Relaxed structures from a DFT study of Al on C's site at the single Shockley stacking fault (3,1) on (0001) in SiC (P63mc); 4H polytype

They can include metastable forms, forms that only their symmetry keeps from distorting, and reference structures, such as a clean host or a free molecule. Many lattices were held, and may come from another functional. Learned potentials proposed many of the starting structures, and made any amorphous part.

The perfect crystal (SiC), relaxed in r2SCAN with the lattice free:
{"group": "P6_3mc", "cell": {"a": 3.076, "c": 10.071}, "sites": [["C", "2a", 0, 0, 0.1873], ["C", "2b", "1/3", "2/3", 0.4379], ["Si", "2a", 0, 0, 0.4999], ["Si", "2b", "1/3", "2/3", 0.2499]]}

A periodic cell with the fault and no guest (12 C and 12 Si atoms), relaxed in r2SCAN:
24
Lattice="3.0759 0 0 1.538 2.6638 0 -1.538 -0.8879 30.2142" pbc="T T T"
Si 0 0 0
C 0 0 1.894
Si 1.538 0.888 2.517
C 1.538 0.888 4.405
Si 3.076 1.776 5.036
C 3.076 1.776 6.929
Si 1.538 0.888 7.553
C 1.538 0.888 9.44
Si 0 0 10.071
C 0 0 11.965
Si 1.538 0.888 12.589
C 1.538 0.888 14.477
Si 3.076 1.776 15.103
C 3.076 1.776 16.991
Si 0 0 17.622
C 0 0 19.515
Si 3.076 1.776 20.144
C 3.076 1.776 22.037
Si 0 0 22.662
C 0 0 24.549
Si 1.538 0.888 25.18
C 1.538 0.888 27.073
Si 0 0 27.696
C 0 0 29.584

A periodic cell with the fault and no guest (20 C and 20 Si atoms), relaxed in r2SCAN:
40
Lattice="3.0759 0 0 1.538 2.6638 0 -1.538 -0.8879 50.3561" pbc="T T T"
Si 0 0 0
C 0 0 1.894
Si 1.538 0.888 2.517
C 1.538 0.888 4.405
Si 3.076 1.776 5.036
C 3.076 1.776 6.929
Si 1.538 0.888 7.553
C 1.538 0.888 9.44
Si 0 0 10.071
C 0 0 11.965
Si 1.538 0.888 12.588
C 1.538 0.888 14.476
Si 3.076 1.776 15.107
C 3.076 1.776 17
Si 1.538 0.888 17.624
C 1.538 0.888 19.511
Si 0 0 20.142
C 0 0 22.035
Si 1.538 0.888 22.659
C 1.538 0.888 24.548
Si 3.076 1.776 25.174
C 3.076 1.776 27.062
Si 0 0 27.692
C 0 0 29.585
Si 3.076 1.776 30.215
C 3.076 1.776 32.108
Si 0 0 32.732
C 0 0 34.62
Si 1.538 0.888 35.25
C 1.538 0.888 37.144
Si 0 0 37.767
C 0 0 39.655
Si 3.076 1.776 40.286
C 3.076 1.776 42.179
Si 0 0 42.803
C 0 0 44.69
Si 1.538 0.888 45.321
C 1.538 0.888 47.215
Si 0 0 47.838
C 0 0 49.726

A periodic cell with the fault and a point defect at one site (1 Al, 143 C and 144 Si atoms, charge -1), relaxed in r2SCAN:
288
Lattice="9.2277 -5.3276 0 0 10.6552 0 -1.538 -0.8879 30.2142" pbc="T T T"
Si 4.615 -2.665 0.003
Si 7.691 -2.664 0.003
Si 0.001 0 0.003
Si 3.077 0 0.003
Si 6.152 0 0.003
Si 1.539 2.664 0.003
Si 4.615 2.663 0.003
Si 7.691 2.664 0.003
Si 0.001 5.327 0.003
Si 3.077 5.327 0.003
Si 6.153 5.327 0.003
Si 1.539 7.991 0.003
C 4.615 -2.664 1.894
C 7.691 -2.664 1.894
C 0.001 0 1.894
C 3.077 0 1.894
C 6.152 0 1.893
C 1.539 2.664 1.894
C 4.615 2.663 1.894
C 7.69 2.664 1.894
C 0.001 5.327 1.894
C 3.077 5.327 1.893
C 6.153 5.327 1.894
C 1.539 7.991 1.894
Si 7.691 -4.44 2.515
Si 3.077 -1.777 2.515
Si 6.152 -1.776 2.515
Si 1.539 0.888 2.516
Si 4.615 0.888 2.516
Si 7.69 0.887 2.515
Si 0.001 3.551 2.515
Si 3.077 3.551 2.516
Si 6.152 3.551 2.515
Si 1.539 6.215 2.515
Si 4.614 6.215 2.515
Si 0.001 8.879 2.515
C 7.69 -4.441 4.397
C 3.076 -1.777 4.398
C 6.151 -1.776 4.397
C 1.537 0.887 4.398
C 4.613 0.887 4.398
C 7.689 0.887 4.397
C -0.001 3.551 4.398
C 3.075 3.551 4.398
C 6.151 3.551 4.398
C 1.538 6.214 4.397
C 4.613 6.214 4.397
C 0 8.879 4.397
Si 6.151 -3.553 5.026
Si 1.538 -0.889 5.029
Si 4.613 -0.889 5.029
Si 7.689 -0.889 5.028
Si -0.001 1.775 5.029
Si 3.075 1.775 5.029
Si 6.151 1.775 5.029
Si 1.537 4.439 5.029
Si 4.614 4.439 5.029
Si 7.689 4.439 5.028
Si -0.001 7.103 5.026
Si 3.075 7.102 5.028
C 6.151 -3.553 6.911
C 1.537 -0.889 6.916
C 4.613 -0.89 6.916
C 7.688 -0.888 6.915
C -0.002 1.775 6.916
C 3.075 1.775 6.916
C 6.152 1.775 6.916
C 1.536 4.439 6.916
C 4.613 4.439 6.916
C 7.689 4.439 6.915
C -0.001 7.103 6.911
C 3.075 7.102 6.915
Si 7.687 -4.439 7.54
Si 3.075 -1.778 7.542
Si 6.151 -1.779 7.54
Si 1.537 0.887 7.542
Si 4.614 0.887 7.542
Si 7.691 0.888 7.54
Si -0.002 3.552 7.542
Si 3.075 3.552 7.542
Si 6.152 3.552 7.542
Si 1.535 6.216 7.54
Si 4.615 6.216 7.54
Si -0.001 8.876 7.54
C 7.685 -4.439 9.418
C 3.076 -1.778 9.421
C 6.153 -1.781 9.418
C 1.535 0.886 9.421
C 4.617 0.886 9.421
C 7.695 0.889 9.418
C -0.002 3.553 9.421
C 3.076 3.555 9.42
C 6.154 3.552 9.422
C 1.534 6.219 9.418
C 4.617 6.219 9.418
C -0.002 8.874 9.418
Si -0.011 -0.007 10.045
Si 6.163 -0.007 10.045
Si 3.076 5.34 10.045
Si 4.615 -2.662 10.06
Si 7.691 -2.666 10.061
Si 3.076 -0.003 10.053
Si 1.535 2.665 10.053
Si 4.616 2.665 10.053
Si 7.689 2.662 10.06
Si 0.002 5.328 10.06
Si 6.15 5.328 10.061
Si 1.537 7.993 10.061
C 4.617 -2.658 11.95
C -0.023 -0.013 11.916
C 3.076 -0.002 11.935
C 6.176 -0.013 11.916
C 1.536 2.666 11.935
C 4.617 2.666 11.935
C 0.007 5.327 11.95
C 3.077 5.355 11.916
C 7.694 -2.668 11.95
C 7.687 2.66 11.95
C 6.147 5.327 11.95
C 1.536 7.997 11.95
Si 1.51 0.872 12.533
Si 4.643 0.872 12.533
Si 3.077 3.585 12.533
Si 7.687 -4.445 12.579
Si 3.077 -1.771 12.583
Si 6.159 -1.776 12.579
Si 7.694 0.883 12.579
Si 0.005 3.55 12.583
Si 6.149 3.55 12.583
Si 1.542 6.222 12.579
Si 4.612 6.222 12.579
Si -0.006 8.879 12.579
C 1.482 0.856 14.379
C 4.671 0.856 14.38
C 3.077 3.617 14.379
C 7.685 -4.444 14.464
C 3.077 -1.772 14.472
C 6.16 -1.778 14.464
C 7.696 0.884 14.464
C 0.004 3.55 14.472
C 6.15 3.55 14.473
C 1.54 6.223 14.464
C 4.614 6.223 14.464
C -0.006 8.877 14.464
Si 3.077 1.776 14.786
Si 6.153 -3.551 15.099
Si 1.534 -0.888 15.1
Si 4.62 -0.888 15.099
Si 7.692 -0.888 15.106
Si -0.002 1.772 15.1
Si 6.156 1.772 15.099
Si 1.541 4.445 15.099
Si 4.613 4.445 15.099
Si 7.69 4.44 15.106
Si 0.001 7.104 15.099
Si 3.077 7.105 15.106
C 6.153 -3.551 16.985
C 1.488 -0.969 16.993
C 4.665 -0.969 16.992
C 7.685 -0.884 16.998
C -0.095 1.773 16.993
Al 3.077 1.776 16.961
C 6.249 1.773 16.992
C 7.697 4.444 16.998
C 1.493 4.524 16.992
C 4.66 4.524 16.992
C 0.001 7.104 16.985
C 3.077 7.097 16.998
Si 4.632 -2.703 17.621
Si 7.648 -2.659 17.621
Si 0.005 0.003 17.631
Si 6.149 0.002 17.63
Si 7.734 2.669 17.621
Si 3.077 5.323 17.63
Si -0.025 5.362 17.621
Si 6.178 5.362 17.621
Si 1.522 7.952 17.621
Si 3.077 -0.264 17.72
Si 1.31 2.796 17.72
Si 4.843 2.796 17.72
C 4.618 -2.676 19.528
C 7.679 -2.66 19.528
C 0.008 0.004 19.536
C 6.145 0.004 19.536
C 7.703 2.667 19.528
C -0.008 5.336 19.528
C 3.077 5.319 19.536
C 6.162 5.336 19.528
C 1.536 7.979 19.528
C 3.077 -0.058 19.605
C 1.489 2.693 19.605
C 4.665 2.693 19.605
Si 3.077 1.776 20.117
Si 6.153 -3.552 20.159
Si 1.532 -0.907 20.182
Si 4.622 -0.907 20.182
Si 7.686 -0.886 20.153
Si -0.019 1.779 20.182
Si 6.173 1.779 20.182
Si 7.695 4.442 20.153
Si 1.526 4.455 20.182
Si 4.628 4.455 20.182
Si 0.001 7.103 20.159
Si 3.077 7.098 20.153
C 3.077 1.775 22.041
C 6.153 -3.552 22.059
C 1.527 -0.895 22.074
C 4.627 -0.895 22.074
C 7.694 -0.891 22.056
C -0.01 1.768 22.074
C 6.164 1.768 22.074
C 7.687 4.437 22.056
C 1.54 4.452 22.074
C 4.614 4.452 22.074
C 0.001 7.103 22.059
C 3.077 7.107 22.056
Si 4.617 -2.667 22.68
Si 7.688 -2.665 22.68
Si -0.007 -0.005 22.684
Si 3.077 0 22.666
Si 6.16 -0.005 22.684
Si 1.539 2.663 22.666
Si 4.614 2.663 22.666
Si 7.693 2.663 22.68
Si 0 5.33 22.68
Si 3.077 5.336 22.684
Si 6.153 5.33 22.68
Si 1.537 7.989 22.68
C 4.615 -2.667 24.57
C 7.688 -2.664 24.57
C -0.001 -0.002 24.573
C 3.077 -0.001 24.562
C 6.155 -0.002 24.573
C 1.539 2.663 24.562
C 4.614 2.663 24.562
C 7.692 2.664 24.57
C -0.001 5.328 24.57
C 3.076 5.329 24.573
C 6.154 5.328 24.57
C 1.538 7.988 24.57
Si 7.691 -4.44 25.194
Si 3.077 -1.776 25.189
Si 6.152 -1.777 25.194
Si 1.539 0.888 25.188
Si 4.614 0.888 25.188
Si 7.69 0.888 25.194
Si 0.001 3.551 25.189
Si 3.077 3.55 25.188
Si 6.152 3.551 25.189
Si 1.538 6.214 25.194
Si 4.615 6.214 25.194
Si 0.002 8.878 25.194
C 7.691 -4.44 27.088
C 3.077 -1.776 27.085
C 6.152 -1.777 27.088
C 1.539 0.887 27.084
C 4.615 0.888 27.084
C 7.691 0.888 27.088
C 0.001 3.551 27.085
C 3.077 3.551 27.084
C 6.153 3.551 27.085
C 1.538 6.215 27.088
C 4.615 6.215 27.088
C 0.001 8.878 27.088
Si 4.614 -2.664 27.704
Si 7.691 -2.664 27.704
Si 0.001 0 27.703
Si 3.077 0 27.702
Si 6.152 0 27.703
Si 1.539 2.663 27.702
Si 4.615 2.663 27.702
Si 7.691 2.663 27.704
Si 0.001 5.327 27.704
Si 3.077 5.326 27.704
Si 6.153 5.327 27.704
Si 1.539 7.991 27.704
C 4.615 -2.664 29.591
C 7.691 -2.664 29.591
C 0.002 0 29.591
C 3.077 0 29.59
C 6.153 0 29.59
C 1.539 2.663 29.59
C 4.615 2.663 29.59
C 7.691 2.664 29.591
C 0.001 5.327 29.591
C 3.077 5.327 29.591
C 6.153 5.327 29.591
C 1.539 7.991 29.591

A periodic cell with the fault and a point defect at one site (1 Al, 143 C and 144 Si atoms, charge -1), relaxed in r2SCAN:
288
Lattice="9.2277 -5.3276 0 0 10.6552 0 -1.538 -0.8879 30.2142" pbc="T T T"
Si 4.615 -2.665 -0.002
Si 7.691 -2.665 -0.002
Si 0.001 -0.001 -0.002
Si 3.077 -0.001 -0.002
Si 6.152 -0.001 -0.002
Si 1.539 2.663 -0.002
Si 4.615 2.663 -0.002
Si 7.691 2.663 -0.003
Si 0.001 5.327 -0.002
Si 3.077 5.327 -0.002
Si 6.153 5.327 -0.002
Si 1.539 7.991 -0.002
C 4.614 -2.665 1.886
C 7.69 -2.665 1.887
C 0 -0.001 1.887
C 3.077 -0.001 1.887
C 6.152 -0.001 1.886
C 1.539 2.663 1.887
C 4.614 2.663 1.887
C 7.69 2.663 1.886
C 0 5.326 1.886
C 3.076 5.326 1.886
C 6.152 5.327 1.886
C 1.538 7.99 1.887
Si 7.69 -4.441 2.511
Si 3.076 -1.777 2.511
Si 6.152 -1.777 2.51
Si 1.538 0.887 2.511
Si 4.615 0.887 2.511
Si 7.69 0.887 2.509
Si 0 3.551 2.511
Si 3.076 3.551 2.511
Si 6.153 3.551 2.509
Si 1.538 6.214 2.509
Si 4.614 6.214 2.509
Si 0 8.878 2.511
C 7.688 -4.441 4.391
C 3.076 -1.779 4.391
C 6.15 -1.777 4.389
C 1.537 0.886 4.391
C 4.614 0.887 4.392
C 7.689 0.886 4.389
C -0.001 3.551 4.391
C 3.076 3.551 4.392
C 6.152 3.551 4.389
C 1.537 6.213 4.389
C 4.613 6.214 4.389
C -0.001 8.877 4.391
Si 6.149 -3.552 5.023
Si 1.537 -0.89 5.023
Si 4.613 -0.89 5.025
Si 7.686 -0.889 5.023
Si -0.001 1.775 5.023
Si 3.076 1.774 5.023
Si 6.153 1.776 5.023
Si 1.537 4.438 5.025
Si 4.616 4.439 5.023
Si 7.689 4.438 5.025
Si -0.001 7.099 5.023
Si 3.075 7.099 5.023
C 6.146 -3.55 6.907
C 1.537 -0.891 6.907
C 4.612 -0.889 6.911
C 7.684 -0.887 6.907
C -0.002 1.775 6.907
C 3.077 1.775 6.907
C 6.156 1.778 6.907
C 1.537 4.438 6.911
C 4.618 4.441 6.907
C 7.69 4.439 6.911
C 0 7.096 6.907
C 3.075 7.096 6.907
Si 7.683 -4.436 7.532
Si 3.074 -1.785 7.532
Si 6.149 -1.776 7.542
Si 1.537 0.887 7.534
Si 4.619 0.891 7.532
Si 7.689 0.887 7.542
Si -0.008 3.553 7.532
Si 3.082 3.553 7.532
Si 6.153 3.552 7.542
Si 1.537 6.212 7.542
Si 4.613 6.214 7.542
Si 0.001 8.87 7.532
C 7.677 -4.433 9.403
C 3.077 -1.791 9.403
C 6.15 -1.775 9.425
C 1.538 0.887 9.412
C 4.627 0.895 9.403
C 7.69 0.887 9.423
C -0.012 3.559 9.403
C 3.089 3.559 9.403
C 6.154 3.552 9.425
C 1.538 6.213 9.425
C 4.614 6.215 9.423
C 0 8.864 9.403
Si -0.027 -0.016 10.015
Si 3.104 -0.016 10.015
Si 1.538 2.695 10.015
Si 4.615 -2.666 10.063
Si 7.69 -2.664 10.058
Si 6.154 0 10.063
Si 4.614 2.663 10.058
Si 7.69 2.661 10.063
Si -0.001 5.329 10.063
Si 3.078 5.329 10.063
Si 6.15 5.328 10.063
Si 1.538 7.991 10.059
C -0.05 -0.029 11.872
C 3.127 -0.029 11.872
C 1.539 2.722 11.872
C 4.618 -2.668 11.953
C 7.692 -2.664 11.954
C 6.158 -0.001 11.953
C 4.613 2.663 11.954
C 7.687 2.659 11.953
C -0.001 5.333 11.953
C 3.079 5.333 11.953
C 6.147 5.327 11.953
C 1.539 7.993 11.954
Si 1.539 0.888 12.306
Si 7.688 -4.441 12.584
Si 3.079 -1.777 12.584
Si 6.152 -1.775 12.588
Si 4.617 0.887 12.584
Si 7.69 0.888 12.591
Si 0.001 3.555 12.584
Si 3.077 3.555 12.584
Si 6.153 3.552 12.588
Si 1.539 6.215 12.588
Si 4.614 6.216 12.591
Si -0.002 8.878 12.584
C 7.593 -4.441 14.476
C 3.126 -1.859 14.476
C 6.146 -1.771 14.479
Al 1.538 0.888 14.485
C 4.711 0.888 14.475
C 7.691 0.888 14.48
C -0.047 3.636 14.476
C 3.125 3.636 14.475
C 6.159 3.556 14.478
C 1.539 6.208 14.479
C 4.615 6.216 14.48
C -0.049 8.796 14.476
Si 6.111 -3.542 15.104
Si 4.61 -0.885 15.103
Si 7.662 -0.856 15.104
Si 6.194 1.786 15.104
Si 1.539 4.435 15.103
Si 7.695 4.442 15.103
Si 4.644 4.471 15.104
Si -0.012 7.063 15.104
Si 3.089 7.063 15.104
Si 1.538 -1.162 15.211
Si -0.237 1.913 15.211
Si 3.314 1.913 15.211
C 6.142 -3.542 17.008
C 4.61 -0.884 17.001
C 7.678 -0.882 17.008
C 6.164 1.786 17.008
C 1.539 4.434 17.001
C 4.628 4.445 17.008
C 7.697 4.444 17.001
C 0.003 7.09 17.008
C 3.075 7.09 17.008
C 1.539 -0.946 17.095
C -0.049 1.806 17.095
C 3.128 1.806 17.095
Si 4.604 -2.663 17.631
Si 0.002 0.001 17.636
Si 3.076 0.001 17.636
Si 6.148 0.01 17.631
Si 1.539 2.663 17.636
Si 7.702 2.664 17.631
Si -0.005 5.319 17.631
Si 3.083 5.319 17.631
Si 6.158 5.338 17.631
Si 7.661 -2.646 17.674
Si 4.645 2.682 17.674
Si 1.539 7.958 17.674
C 4.607 -2.663 19.534
C 0 0 19.539
C 3.078 0 19.538
C 6.148 0.007 19.534
C 1.539 2.665 19.538
C 7.698 2.665 19.534
C -0.002 5.321 19.534
C 3.08 5.321 19.534
C 6.157 5.334 19.534
C 7.669 -2.651 19.563
C 4.637 2.677 19.563
C 1.539 7.967 19.563
Si 6.144 -3.548 20.166
Si 1.539 -0.894 20.155
Si 4.612 -0.886 20.157
Si 7.683 -0.882 20.165
Si -0.005 1.78 20.155
Si 3.082 1.78 20.155
Si 6.161 1.78 20.166
Si 1.539 4.437 20.157
Si 4.622 4.446 20.166
Si 7.693 4.442 20.157
Si 0 7.095 20.166
Si 3.078 7.095 20.165
C 6.148 -3.553 22.06
C 1.538 -0.889 22.054
C 4.615 -0.889 22.055
C 7.689 -0.884 22.06
C -0.001 1.776 22.054
C 3.077 1.777 22.054
C 6.156 1.775 22.06
C 1.538 4.441 22.055
C 4.615 4.444 22.06
C 7.689 4.439 22.055
C -0.003 7.101 22.06
C 3.079 7.101 22.06
Si 4.614 -2.664 22.675
Si 7.689 -2.663 22.67
Si 0.001 0 22.669
Si 3.076 0 22.669
Si 6.152 0 22.675
Si 1.538 2.664 22.669
Si 4.615 2.664 22.67
Si 7.691 2.664 22.676
Si 0 5.327 22.676
Si 3.076 5.327 22.675
Si 6.152 5.328 22.675
Si 1.538 7.99 22.67
C 4.614 -2.664 24.563
C 7.69 -2.664 24.56
C 0 0 24.559
C 3.076 0 24.559
C 6.151 -0.001 24.563
C 1.538 2.663 24.559
C 4.614 2.664 24.56
C 7.69 2.664 24.563
C 0.001 5.327 24.563
C 3.076 5.327 24.563
C 6.153 5.327 24.563
C 1.538 7.991 24.56
Si 7.691 -4.44 25.186
Si 3.076 -1.776 25.186
Si 6.152 -1.776 25.187
Si 1.538 0.888 25.184
Si 4.613 0.888 25.186
Si 7.69 0.888 25.187
Si 0.001 3.551 25.186
Si 3.076 3.551 25.186
Si 6.152 3.551 25.187
Si 1.538 6.215 25.187
Si 4.614 6.215 25.187
Si 0.001 8.88 25.186
C 7.691 -4.44 27.079
C 3.076 -1.776 27.079
C 6.153 -1.777 27.08
C 1.538 0.887 27.078
C 4.614 0.887 27.079
C 7.69 0.887 27.08
C 0 3.551 27.079
C 3.076 3.551 27.079
C 6.152 3.551 27.08
C 1.538 6.215 27.08
C 4.614 6.215 27.08
C 0.001 8.879 27.079
Si 4.614 -2.664 27.698
Si 7.69 -2.665 27.699
Si 0.001 -0.001 27.698
Si 3.076 0 27.698
Si 6.152 -0.001 27.698
Si 1.538 2.663 27.698
Si 4.614 2.663 27.699
Si 7.69 2.663 27.698
Si 0 5.327 27.698
Si 3.076 5.327 27.698
Si 6.153 5.327 27.698
Si 1.538 7.991 27.699
C 4.615 -2.665 29.583
C 7.691 -2.665 29.584
C 0.001 -0.001 29.584
C 3.077 -0.001 29.583
C 6.153 -0.001 29.583
C 1.539 2.663 29.583
C 4.615 2.663 29.583
C 7.691 2.663 29.583
C 0.001 5.327 29.583
C 3.077 5.327 29.583
C 6.153 5.327 29.583
C 1.539 7.991 29.584

A periodic cell with the fault and a point defect at one site (1 Al, 143 C and 144 Si atoms, charge -1), relaxed in r2SCAN:
288
Lattice="9.2277 -5.3276 0 0 10.6552 0 -1.538 -0.8879 30.2142" pbc="T T T"
Si 4.613 -2.664 0.01
Si 7.69 -2.665 0.008
Si 0 -0.001 0.007
Si 3.076 -0.001 0.007
Si 6.151 0 0.01
Si 1.538 2.663 0.007
Si 4.614 2.663 0.008
Si 7.69 2.663 0.01
Si 0 5.326 0.009
Si 3.076 5.326 0.01
Si 6.152 5.327 0.01
Si 1.538 7.991 0.008
C 4.613 -2.664 1.902
C 7.69 -2.665 1.901
C 0 -0.001 1.9
C 3.076 -0.001 1.9
C 6.151 -0.001 1.902
C 1.538 2.663 1.9
C 4.614 2.663 1.901
C 7.69 2.663 1.902
C 0 5.326 1.901
C 3.076 5.326 1.902
C 6.152 5.327 1.902
C 1.538 7.991 1.901
Si 7.69 -4.441 2.52
Si 3.075 -1.777 2.52
Si 6.152 -1.777 2.52
Si 1.538 0.887 2.519
Si 4.613 0.887 2.52
Si 7.69 0.887 2.52
Si 0 3.55 2.52
Si 3.076 3.55 2.52
Si 6.152 3.551 2.52
Si 1.538 6.215 2.52
Si 4.614 6.215 2.52
Si 0 8.879 2.52
C 7.69 -4.441 4.405
C 3.075 -1.777 4.404
C 6.152 -1.777 4.404
C 1.538 0.887 4.404
C 4.613 0.887 4.404
C 7.689 0.887 4.404
C 0 3.55 4.404
C 3.076 3.55 4.404
C 6.151 3.551 4.404
C 1.538 6.215 4.404
C 4.614 6.214 4.404
C 0 8.878 4.405
Si 6.151 -3.553 5.033
Si 1.538 -0.889 5.033
Si 4.613 -0.889 5.033
Si 7.69 -0.889 5.033
Si 0 1.775 5.033
Si 3.075 1.775 5.033
Si 6.151 1.775 5.033
Si 1.537 4.439 5.033
Si 4.613 4.438 5.033
Si 7.689 4.438 5.033
Si 0 7.102 5.033
Si 3.076 7.103 5.033
C 6.151 -3.553 6.922
C 1.538 -0.889 6.922
C 4.613 -0.889 6.92
C 7.689 -0.889 6.92
C 0 1.775 6.922
C 3.076 1.775 6.922
C 6.151 1.775 6.92
C 1.537 4.439 6.92
C 4.613 4.438 6.921
C 7.689 4.438 6.922
C 0 7.102 6.922
C 3.076 7.102 6.921
Si 7.689 -4.441 7.545
Si 3.076 -1.777 7.545
Si 6.152 -1.776 7.545
Si 1.538 0.887 7.545
Si 4.614 0.886 7.545
Si 7.689 0.887 7.545
Si 0 3.551 7.545
Si 3.075 3.551 7.545
Si 6.151 3.55 7.545
Si 1.538 6.214 7.545
Si 4.613 6.214 7.545
Si 0 8.878 7.545
C 7.69 -4.44 9.425
C 3.078 -1.778 9.426
C 6.153 -1.775 9.424
C 1.539 0.887 9.425
C 4.615 0.886 9.424
C 7.689 0.887 9.424
C 6.15 3.55 9.425
C 0 3.553 9.425
C 3.076 3.552 9.424
C 1.54 6.215 9.424
C 4.614 6.213 9.425
C 0 8.878 9.425
Si 4.619 -2.667 10.057
Si 7.69 -2.663 10.057
Si 0.001 -0.001 10.058
Si 3.078 -0.001 10.057
Si 6.152 -0.001 10.062
Si 1.539 2.664 10.057
Si 4.61 2.661 10.057
Si 7.689 2.662 10.057
Si 0.001 5.332 10.057
Si 3.077 5.327 10.062
Si 6.151 5.326 10.057
Si 1.54 7.99 10.057
C 4.625 -2.669 11.94
C 7.692 -2.661 11.941
C 0.001 0 11.942
C 3.079 -0.003 11.941
C 1.538 2.666 11.941
C 4.606 2.658 11.94
C 7.688 2.663 11.941
C 0.001 5.338 11.94
C 6.151 5.325 11.941
C 1.543 7.991 11.941
C 6.153 0 11.951
C 3.077 5.327 11.952
Si 7.689 -4.439 12.567
Si 3.089 -1.783 12.56
Si 6.157 -1.778 12.579
Si 1.541 0.889 12.567
Si 4.612 0.886 12.579
Si 7.691 0.892 12.579
Si 3.074 3.55 12.579
Si 6.142 3.545 12.56
Si 0.001 3.565 12.56
Si 1.54 6.219 12.579
Si 4.619 6.213 12.579
Si 0.001 8.877 12.567
C 7.69 -4.439 14.442
C 3.1 -1.789 14.426
C 1.542 0.889 14.442
C 6.131 3.539 14.427
C 0.002 3.578 14.426
C 0.002 8.877 14.442
C 6.16 -1.778 14.463
C 4.611 0.884 14.463
C 7.691 0.895 14.463
C 3.071 3.55 14.463
C 1.542 6.222 14.463
C 4.621 6.211 14.463
Si 1.567 -0.903 15.043
Si 0.002 1.807 15.043
Si 7.665 4.424 15.042
Si 6.16 -3.555 15.097
Si 4.62 -0.894 15.091
Si 7.695 -0.881 15.091
Si 3.071 1.772 15.097
Si 6.146 1.776 15.091
Si 1.536 4.446 15.091
Si 4.612 4.433 15.091
Si 0.002 7.111 15.097
Si 3.086 7.103 15.091
C 1.594 -0.919 16.888
C 0.002 1.839 16.888
C 7.636 4.408 16.887
C 6.163 -3.557 16.988
C 4.623 -0.896 16.976
C 7.695 -0.878 16.976
C 3.068 1.77 16.987
C 6.143 1.773 16.976
C 1.536 4.45 16.976
C 4.608 4.432 16.976
C 0.002 7.115 16.988
C 3.088 7.101 16.976
Si 0.001 0 17.302
Si 4.624 -2.669 17.623
Si 7.701 -2.654 17.615
Si 3.081 -0.013 17.616
Si 6.153 0 17.615
Si 1.53 2.673 17.616
Si 4.607 2.659 17.623
Si 7.678 2.667 17.616
Si 0.002 5.338 17.623
Si 3.077 5.328 17.615
Si 6.15 5.314 17.616
Si 1.553 7.995 17.616
C 4.628 -2.671 19.52
C 7.649 -2.579 19.514
Al 0.001 -0.001 19.496
C 3.171 -0.007 19.514
C 6.153 0 19.506
C 7.637 2.585 19.514
C 1.581 2.749 19.514
C 4.602 2.656 19.52
C 0.001 5.342 19.52
C 3.077 5.327 19.506
C 6.058 5.32 19.514
C 1.592 7.912 19.514
Si 6.166 -3.56 20.147
Si 4.66 -0.897 20.143
Si 7.676 -0.845 20.143
Si 6.122 1.741 20.143
Si 3.063 1.768 20.148
Si 4.57 4.43 20.143
Si 1.554 4.483 20.143
Si 0.001 7.119 20.147
Si 3.108 7.069 20.143
Si 1.767 -1.02 20.253
Si 0.001 2.038 20.253
Si 7.463 4.308 20.254
C 6.162 -3.558 22.056
C 1.59 -0.918 22.134
C 4.628 -0.893 22.051
C 7.687 -0.875 22.051
C 0 1.834 22.134
C 3.066 1.769 22.056
C 6.142 1.765 22.051
C 4.601 4.434 22.051
C 7.639 4.409 22.134
C 1.541 4.453 22.051
C 0 7.114 22.056
C 3.086 7.093 22.051
Si 0 -0.001 22.643
Si 4.62 -2.668 22.669
Si 7.683 -2.644 22.7
Si 3.098 -0.005 22.7
Si 6.152 -0.001 22.678
Si 7.676 2.647 22.7
Si 1.545 2.684 22.7
Si 4.608 2.659 22.669
Si 0 5.334 22.669
Si 3.076 5.327 22.678
Si 6.131 5.322 22.7
Si 1.553 7.974 22.7
C 4.612 -2.664 24.567
C 7.678 -2.657 24.587
C 0 -0.001 24.559
C 3.088 0.005 24.587
C 6.151 -0.001 24.573
C 7.689 2.649 24.587
C 1.549 2.67 24.587
C 4.615 2.664 24.568
C 0 5.325 24.567
C 3.076 5.326 24.573
C 6.139 5.332 24.587
C 1.539 7.977 24.587
Si 7.689 -4.441 25.191
Si 3.076 -1.777 25.196
Si 6.145 -1.775 25.202
Si 1.538 0.887 25.191
Si 4.619 0.892 25.202
Si 7.691 0.88 25.202
Si 0 3.551 25.196
Si 3.083 3.553 25.202
Si 6.151 3.55 25.196
Si 1.536 6.207 25.202
Si 4.608 6.219 25.202
Si 0 8.878 25.191
C 7.69 -4.441 27.09
C 3.076 -1.777 27.093
C 6.147 -1.775 27.097
C 1.538 0.887 27.09
C 4.617 0.89 27.097
C 7.69 0.882 27.097
C 0 3.551 27.093
C 3.08 3.552 27.097
C 6.152 3.551 27.093
C 1.537 6.21 27.097
C 4.61 6.218 27.097
C 0 8.878 27.09
Si 4.611 -2.663 27.712
Si 7.688 -2.665 27.707
Si 0 -0.001 27.706
Si 3.076 0 27.707
Si 6.152 -0.001 27.714
Si 1.539 2.663 27.707
Si 4.616 2.664 27.713
Si 7.69 2.662 27.707
Si 0 5.324 27.713
Si 3.076 5.327 27.714
Si 6.151 5.328 27.707
Si 1.537 7.99 27.707
C 4.613 -2.664 29.6
C 7.689 -2.665 29.596
C 0 -0.001 29.596
C 3.076 -0.001 29.596
C 6.152 -0.001 29.601
C 1.538 2.663 29.596
C 4.614 2.663 29.6
C 7.69 2.663 29.596
C 0 5.326 29.6
C 3.076 5.327 29.601
C 6.152 5.327 29.596
C 1.538 7.99 29.597
